Relaxed surfaces of CaInSb (Cmcm)

Miller indices refer to the conventional cell with roughly a = 4.3 Å, b = 17.7 Å, c = 5.0 Å. A slab's termination, or an adsorbate's site, needn't be the most stable one. Unless it was free, the lattice is the bulk crystal's, which may come from another functional.

A (010) slab (2 Ca, 2 In and 2 Sb atoms), relaxed in RPBE:
6
Lattice="4.3598 0 0 0 5.0656 0 0 0 21.1041" pbc="T T F"
Ca 0 1.266 7.697
Sb 2.18 3.799 7.732
In 0 3.799 9.843
In 0 1.266 11.262
Sb 2.18 1.266 13.372
Ca 0 3.799 13.407

A (010) slab with H added as an adsorbate (4 Ca, 1 H, 4 In and 4 Sb atoms), relaxed in RPBE with the first 6 atoms held:
13
Lattice="4.3598 5.0656 0 -4.3598 5.0656 0 0 0 21.1041" pbc="T T F"
Ca 0 1.266 6.447
Ca 0 6.332 6.447
Sb -2.18 3.799 6.482
Sb 2.18 3.799 6.482
In 0 3.799 8.593
In 0 8.865 8.593
In 0 1.266 10.09
In 0 6.332 10.09
Sb -2.18 6.065 12.04
Sb 2.18 6.599 12.04
Ca 0.376 3.799 12.621
Ca -0.376 8.865 12.621
H 2.18 3.799 13.872

A (010) slab with H added as an adsorbate (4 Ca, 1 H, 4 In and 4 Sb atoms), relaxed in RPBE with the first 6 atoms held:
13
Lattice="4.3598 5.0656 0 -4.3598 5.0656 0 0 0 21.1041" pbc="T T F"
Ca 0 1.266 6.447
Ca 0 6.332 6.447
Sb -2.18 3.799 6.482
Sb 2.18 3.799 6.482
In 0 3.799 8.593
In 0 8.865 8.593
In 0.377 1.266 9.922
In -0.123 6.332 10.078
H 3.192 6.331 11.455
Ca -0.359 3.556 12.162
Ca -0.355 9.106 12.164
Sb -2.214 6.333 12.346
Sb 1.524 6.33 12.57

A (010) slab (4 Ca, 4 In and 4 Sb atoms), relaxed in RPBE with the first 6 atoms held:
12
Lattice="4.3598 5.0656 0 -4.3598 5.0656 0 0 0 21.1041" pbc="T T F"
Ca 0 1.266 6.447
Ca 0 6.332 6.447
Sb -2.18 3.799 6.482
Sb 2.18 3.799 6.482
In 0 3.799 8.593
In 0 8.865 8.593
In 0 1.266 10.018
In 0 6.332 10.018
Sb -2.18 6.333 12.13
Sb 2.18 6.331 12.13
Ca 0 3.799 12.166
Ca 0 8.865 12.166

A (111) slab (10 Ca, 10 In and 10 Sb atoms), relaxed in r2SCAN+rVV10:
30
Lattice="6.5348 0 0 1.3887 8.8762 0 0 0 29.5512" pbc="T T F"
In 2.961 0.285 7.725
Sb 0.648 2.98 8.096
Ca 3.841 3.395 8.228
Sb 3.775 6.494 8.683
Ca 7.016 6.043 8.811
In 5.638 0.735 9.102
In 2.299 8.084 10.696
Sb 4.278 2.376 11.241
Ca 0.985 2.719 11.28
Ca 4.222 5.521 11.854
Sb 0.968 5.832 11.968
In 2.827 0.205 12.498
In 6.071 7.487 13.878
Sb 1.443 1.862 14.457
Ca 4.712 2.149 14.479
Ca 1.415 4.963 15.072
Sb 4.683 5.251 15.094
In 1.443 8.502 15.673
In 3.299 6.907 17.053
Sb 5.159 1.28 17.583
Ca 1.904 1.592 17.697
Ca 5.141 4.394 18.271
Sb 1.848 4.737 18.31
In 5.216 7.905 18.856
In 7.023 6.378 20.449
Ca 5.645 1.069 20.74
Sb 2.351 0.619 20.869
Ca 2.285 3.718 21.323
Sb 5.478 4.132 21.455
In 3.166 6.828 21.826

A (010) slab (4 Ca, 4 In and 4 Sb atoms), relaxed in r2SCAN+rVV10:
12
Lattice="4.2602 0 0 0 4.9552 0 0 0 29.5926" pbc="T T F"
Ca 0 1.239 7.638
Sb 2.13 3.716 7.711
In 0 3.716 9.756
In 0 1.239 11.085
Sb 2.13 1.239 13.069
Ca 0 3.716 13.352
Ca 2.13 1.239 16.24
Sb 0 3.716 16.523
In 2.13 3.716 18.508
In 2.13 1.239 19.837
Sb 0 1.239 21.881
Ca 2.13 3.716 21.955

A (112) slab (10 Ca, 10 In and 10 Sb atoms), relaxed in r2SCAN+rVV10:
30
Lattice="8.9842 0 0 -2.0201 9.6473 0 0 0 25.0071" pbc="T T F"
Sb 0.72 8.557 7.629
In 0.406 0.856 8.002
Ca 3.902 9.414 8.116
In -1.065 6.476 8.503
Ca 2.117 5.962 8.796
Sb 5.138 6.723 9.017
Sb 2.149 2.858 9.497
Ca 5.125 3.724 10.13
In -0.327 4.21 10.134
In 6.374 9.127 10.435
Ca 0.712 9.545 10.71
Sb 5.806 0.667 11.1
Sb 0.977 6.395 11.776
In 7.422 2.848 12.308
Ca 4.092 7.235 12.263
Ca 1.862 3.418 12.744
In -1.468 7.805 12.7
Sb 4.977 4.258 13.231
Sb 2.168 0.339 13.907
Ca 5.242 1.108 14.297
In 8.564 1.527 14.572
In 6.281 6.443 14.873
Ca 0.829 6.929 14.878
Sb 3.805 7.795 15.51
Sb 0.816 3.93 15.99
Ca 3.837 4.691 16.211
In 7.019 4.177 16.504
Ca 2.052 1.239 16.891
In 7.568 0.15 17.006
Sb 5.234 2.096 17.379

A (221) slab (12 Ca, 12 In and 12 Sb atoms), relaxed in r2SCAN+rVV10:
36
Lattice="8.9842 0 0 -1.0101 10.7399 0 0 0 26.1532" pbc="T T F"
In 0.544 0.823 7.663
Ca 3.812 2.215 7.82
Sb 6.956 2.248 8.169
Sb 3.087 5.108 8.388
In -0.388 8.66 8.808
Ca 6.073 5.356 9.212
Ca 2.962 8.105 9.489
In 0.594 5.858 9.686
Sb 5.998 8.453 10.083
Sb 2.935 0.371 10.179
In 8.321 3.372 10.442
Ca 6.071 0.79 10.909
Ca 2.848 3.726 11.307
In 0.619 1.222 11.763
Sb 5.947 3.929 12.082
Sb 1.998 6.733 12.199
In 7.317 9.524 12.436
Ca 5.104 7.022 12.945
Ca 1.86 9.885 13.208
In -0.353 7.384 13.718
Sb 4.966 10.174 13.954
Sb 2.027 2.238 14.071
In 7.355 4.945 14.39
Ca 5.126 2.442 14.846
Ca 1.903 5.377 15.244
In 8.638 2.795 15.711
Sb 5.039 5.797 15.974
Sb 0.966 8.455 16.07
In 7.38 0.309 16.467
Ca 4.002 8.802 16.664
Ca 1.901 0.811 16.942
In 7.352 8.247 17.345
Sb 4.887 1.06 17.765
Sb 1.018 3.919 17.984
Ca 4.162 3.952 18.333
In 7.43 5.345 18.491

A (121) slab (14 Ca, 14 In and 14 Sb atoms), relaxed in r2SCAN+rVV10:
42
Lattice="6.5348 0 0 -0.9801 18.6133 0 0 0 25.3088" pbc="T T F"
Sb 4.728 13.406 7.49
Ca 1.364 13.605 7.677
In 3.177 10.928 7.834
In 2.826 0.709 8.564
Ca 4.501 16.128 8.818
Sb 1.251 16.58 8.761
Sb 0.689 3.152 8.965
Ca 3.87 3.64 9.209
In 4.612 9.169 9.579
In 5.576 0.879 9.703
Ca 0.506 6.132 10.197
Sb 3.798 6.525 10.159
Sb 1.887 12.09 10.442
Ca 5.132 12.483 10.514
In 0.53 9.617 11.045
In -0.181 17.726 11.064
Ca 1.791 15.001 11.775
Sb 4.208 2.166 12.03
Sb 5.053 15.357 11.973
Ca 0.936 2.473 12.14
In 2.347 7.865 12.384
In 1.819 18.373 12.925
Ca 4.21 5.152 13.169
Sb 0.938 5.459 13.278
Sb 5.648 10.881 13.336
Ca 2.375 11.237 13.534
In 4.347 8.512 14.245
In 3.636 16.621 14.264
Ca 5.568 13.755 14.795
Sb 2.279 14.148 14.866
Sb 1.348 1.1 15.15
Ca 4.64 1.493 15.112
In 6.105 6.746 15.606
In -0.446 17.069 15.73
Ca 1.276 3.985 16.099
Sb 4.457 4.473 16.343
Sb 2.915 9.658 16.548
Ca -0.335 10.11 16.491
In 2.32 6.916 16.745
In 0.989 15.31 17.475
Ca 2.802 12.633 17.632
Sb -0.562 12.832 17.819

A (101) slab (14 Ca, 14 In and 14 Sb atoms), relaxed in r2SCAN+rVV10:
42
Lattice="6.5348 0 0 0 17.456 0 0 0 24.7113" pbc="T T F"
Sb 5.824 11.207 7.51
Sb 2.557 14.977 7.51
Ca 2.489 11.842 7.639
Ca 5.756 14.342 7.639
In 4.737 0.046 7.725
In 1.47 8.682 7.725
Sb 4.153 2.611 9.005
Sb 0.886 6.117 9.005
In 4.171 9.287 8.96
In 0.904 16.897 8.96
Ca 0.856 2.935 9.205
Ca 4.123 5.793 9.205
In 2.767 0.645 10.736
In 6.035 8.083 10.736
Ca 6.097 11.661 10.713
Ca 2.829 14.523 10.713
Sb 2.858 11.297 10.754
Sb 6.125 14.887 10.754
Sb 1.429 2.673 12.356
Ca 4.697 2.89 12.356
Ca 1.429 5.838 12.356
Sb 4.697 6.055 12.356
In 1.429 9.353 12.356
In 4.697 16.831 12.356
In 0.092 0.645 13.976
In 3.359 8.083 13.976
Sb 0.001 11.297 13.958
Ca 3.297 11.661 13.998
Ca 0.029 14.523 13.998
Sb 3.269 14.887 13.958
Ca 2.003 2.935 15.507
Ca 5.27 5.793 15.507
Sb 5.24 2.611 15.707
Sb 1.973 6.117 15.707
In 5.222 9.287 15.751
In 1.955 16.897 15.751
In 4.656 0.046 16.986
In 1.389 8.682 16.986
Ca 0.37 11.842 17.072
Ca 3.637 14.342 17.072
Sb 3.569 11.207 17.201
Sb 0.302 14.977 17.201

A (132) slab (12 Ca, 12 In and 12 Sb atoms), relaxed in r2SCAN+rVV10:
36
Lattice="9.8565 0 0 -4.3325 9.3005 0 0 0 27.0705" pbc="T T F"
Ca -0.144 6.113 7.843
In 0.617 3.101 8.388
In 4.712 2.439 8.473
Sb 2.726 5.315 8.464
Sb -0.463 9.025 8.613
Ca 2.509 8.278 9.638
Ca 5.549 5.374 9.699
In 1.763 1.131 10.089
Sb -1.218 4.686 10.38
In 6.809 2.403 10.58
Sb 5.54 8.277 10.712
Ca 1.846 4.604 11.463
Ca -1.241 7.665 11.549
In 8.006 0.489 12.309
Sb 4.93 3.861 12.407
In 3.032 1.669 12.659
Sb 1.824 7.576 12.722
Ca 7.985 3.908 13.491
Ca 4.904 6.872 13.58
Sb 1.209 3.204 14.349
In 0 9.111 14.411
Sb -1.897 6.919 14.663
In 9.215 0.99 14.761
Ca 4.274 3.115 15.522
Ca 1.187 6.176 15.608
Sb 7.349 2.503 16.358
In -3.776 8.377 16.491
Sb 4.251 6.094 16.69
In 5.603 0.348 16.982
Ca 0.524 2.502 17.433
Ca -2.516 5.406 17.371
Sb 3.496 1.755 18.457
Sb 0.307 5.465 18.607
In -1.679 8.341 18.597
In 2.416 7.679 18.683
Ca 3.177 4.667 19.227

A (131) slab (10 Ca, 10 In and 10 Sb atoms), relaxed in r2SCAN+rVV10:
30
Lattice="6.5348 0 0 -2.3688 9.9829 0 0 0 27.9955" pbc="T T F"
In 1.891 2.666 7.529
Sb 3.415 5.14 7.492
Ca 0.049 5.291 7.69
In 3.249 0.671 9.002
Ca 3.224 7.693 9.154
Sb -0.003 8.009 9.216
Sb 0.549 3.407 10.253
Ca 3.79 3.811 10.384
In 5.615 0.953 10.646
In -1.435 8.999 11.577
Ca 0.474 6.164 11.896
Sb 3.754 6.48 12.095
Sb 4.221 1.908 13.07
Ca 0.951 2.202 13.242
In 0.475 9.397 13.579
In 2.302 7.433 14.416
Ca 4.195 4.645 14.754
Sb 0.925 4.939 14.926
Sb 1.392 0.367 15.9
Ca 4.672 0.682 16.1
In 4.212 7.831 16.418
In -0.469 5.893 17.35
Ca 1.357 3.036 17.612
Sb 4.597 3.44 17.742
Sb 2.781 8.821 18.779
Ca -0.447 9.137 18.841
In 1.897 6.176 18.993
Ca 5.097 1.556 20.305
Sb 1.731 1.707 20.504
In 3.255 4.181 20.467

A (110) slab (8 Ca, 8 In and 8 Sb atoms), relaxed in r2SCAN+rVV10:
24
Lattice="4.9552 0 0 0 8.9842 0 0 0 31.266" pbc="T T F"
In 3.716 8.759 7.712
Ca 1.239 3.93 8.487
Sb 1.239 7.032 8.681
Sb 3.716 3.01 9.977
Ca 3.716 6.118 10.793
In 1.239 8.335 11.29
In 3.716 0.608 11.654
Ca 1.239 2.831 12.224
Sb 1.239 5.919 12.937
Sb 3.716 2.048 14.188
Ca 3.716 5.143 14.922
In 1.239 7.345 15.466
In 3.716 8.603 15.8
Ca 1.239 1.821 16.344
Sb 1.239 4.917 17.078
Sb 3.716 1.045 18.329
Ca 3.716 4.133 19.042
In 1.239 6.356 19.612
In 3.716 7.613 19.976
Ca 1.239 0.846 20.473
Sb 1.239 3.954 21.289
Sb 3.716 8.917 22.585
Ca 3.716 3.034 22.779
In 1.239 7.189 23.554

A (130) slab (10 Ca, 10 In and 10 Sb atoms), relaxed in r2SCAN+rVV10:
30
Lattice="4.9552 0 0 0 10.8173 0 0 0 31.8831" pbc="T T F"
In 3.716 3.562 7.025
Sb 1.239 1.857 7.62
Ca 1.239 4.891 8.847
Ca 3.716 0.282 9.157
Sb 3.716 5.846 10.48
In 1.239 1.891 10.606
Sb 1.239 9.838 10.815
In 3.716 3.06 11.26
Ca 3.716 8.392 12.393
Ca 1.239 4.94 12.618
In 1.239 10.322 13.699
Sb 3.716 3.418 14.127
Sb 1.239 7.51 14.425
In 3.716 0.523 14.549
Ca 1.239 2.301 15.933
Ca 3.716 6 15.95
In 1.239 7.777 17.334
Sb 3.716 0.791 17.459
Sb 1.239 4.883 17.757
In 3.716 8.796 18.184
Ca 3.716 3.361 19.265
Ca 1.239 10.726 19.49
In 1.239 5.241 20.623
Sb 3.716 9.28 21.068
In 3.716 6.41 21.277
Sb 1.239 2.455 21.403
Ca 1.239 8.018 22.726
Ca 3.716 3.409 23.036
Sb 3.716 6.444 24.263
In 1.239 4.738 24.858

A (021) slab (8 Ca, 8 In and 8 Sb atoms), relaxed in r2SCAN+rVV10:
24
Lattice="4.2602 0 0 -2.1301 10.0365 0 0 0 31.5256" pbc="T T F"
Ca 2.13 0.943 8.086
In 2.13 4.132 8.169
Sb 0 8.211 9.232
Sb 0 2.442 9.645
In 2.13 6.454 9.837
Ca 2.13 9.636 11.169
Ca 2.13 3.279 11.824
In 2.13 6.452 12.743
Sb 2.13 0.52 13.47
Sb 0 4.746 13.805
In 2.13 8.796 14.36
Ca 0 1.979 15.426
Ca 2.13 5.611 16.1
In 2.13 8.831 17.166
Sb 2.13 2.844 17.721
Sb 0 7.07 18.055
In 0 1.138 18.783
Ca 0 4.311 19.701
Ca 2.13 7.99 20.357
In 0 1.136 21.689
Sb 2.13 5.148 21.881
Sb 0 9.416 22.293
In 0 3.458 23.356
Ca 0 6.647 23.44

A (131) slab (10 Ca, 10 In and 10 Sb atoms), relaxed in r2SCAN+rVV10:
30
Lattice="6.5348 0 0 -2.3688 9.9829 0 0 0 28.3617" pbc="T T F"
Sb -0.204 8.098 7.828
In 2.854 0.918 8.01
Ca 3.03 8.045 8.085
Sb 0.651 3.368 9.02
In 5.6 0.979 9.425
Ca 3.834 3.706 9.355
In -1.394 9.039 10.345
Ca 0.432 6.132 10.551
Sb 3.708 6.518 10.773
Sb 4.266 1.88 11.93
Ca 0.975 2.175 12.033
In 0.458 9.381 12.393
In 2.295 7.432 13.174
Ca 4.176 4.662 13.471
Sb 0.909 4.932 13.592
Sb 1.46 0.347 14.77
Ca 4.727 0.616 14.891
In 4.24 7.829 15.187
In -0.458 5.881 15.968
Ca 1.394 3.104 16.328
Sb 4.638 3.399 16.432
Sb 2.826 8.744 17.589
Ca -0.432 9.13 17.81
In 1.394 6.223 18.016
In 3.304 4.299 18.937
Ca 5.07 1.573 19.007
Sb 1.718 1.911 19.342
Ca 3.505 7.217 20.277
In -0.485 4.361 20.351
Sb 0.204 7.164 20.533
